Relaxed structures: Fm-3m BaSe(100) on I4/mmm Sr4As2O(001)

1 cell of BaSe(100) on 1 of Sr4As2O(001), with [01-1] along [010]; the film is strained by +3.5% and +3.5% in the plane and −1.1% along its normal. The learned potential PET-MAD placed the film on the substrate, for up to three pairs of terminations. DFT then relaxed up to 6 Å on each side of the interface, with the rest of the substrate held and the rest of the film rigid, and the same atoms of each slab alone.

The interface (6 As, 6 Ba, 3 O, 6 Se and 12 Sr atoms), relaxed in r2SCAN+rVV10:
33
Lattice="4.8388 0 0 0 4.8388 0 0 0 56" pbc="T T F"
Sr 0.001 0.007 7.461
As 2.416 2.415 7.995
O 0 4.838 10.065
Sr 2.418 0 10.191
Sr 4.836 2.42 10.194
As 2.419 2.419 12.45
Sr 0 0 13.06
Sr 2.419 2.419 15.562
As 0 0 16.172
Sr 2.419 0 18.386
Sr 0 2.419 18.386
O 2.419 2.419 18.386
As 0 0 20.601
Sr 2.419 2.419 21.211
Sr 0 0 23.713
As 2.419 2.419 24.323
O 0 0 26.544
Sr 2.42 0.001 26.527
Sr 0 2.42 26.528
As 2.42 2.42 28.774
Sr 0.001 0 29.277
Ba 2.421 2.42 32.184
Se 0.001 0 32.288
Se 2.421 2.418 35.501
Ba 0.001 4.838 35.521
Ba 2.421 2.417 38.785
Se 0.002 4.837 38.785
Se 2.421 2.417 42.054
Ba 0.002 4.837 42.054
Se 4.837 0.002 45.336
Ba 2.426 2.423 45.343
Ba 0.003 0 48.525
Se 2.419 2.421 48.553

The strained slab of Fm-3m BaSe(100) alone (6 Ba and 6 Se atoms), relaxed in r2SCAN+rVV10:
12
Lattice="4.8388 0 0 0 4.8388 0 0 0 30.24" pbc="T T F"
Ba 2.418 2.418 7.015
Se 0.004 4.835 6.983
Se 2.422 2.42 10.207
Ba 0.006 4.832 10.196
Ba 2.423 2.414 13.489
Se 0.003 4.833 13.489
Se 2.423 2.414 16.759
Ba 0.003 4.833 16.759
Ba 2.428 2.419 20.047
Se 0 4.837 20.04
Ba 0.004 4.835 23.229
Se 2.421 2.417 23.257
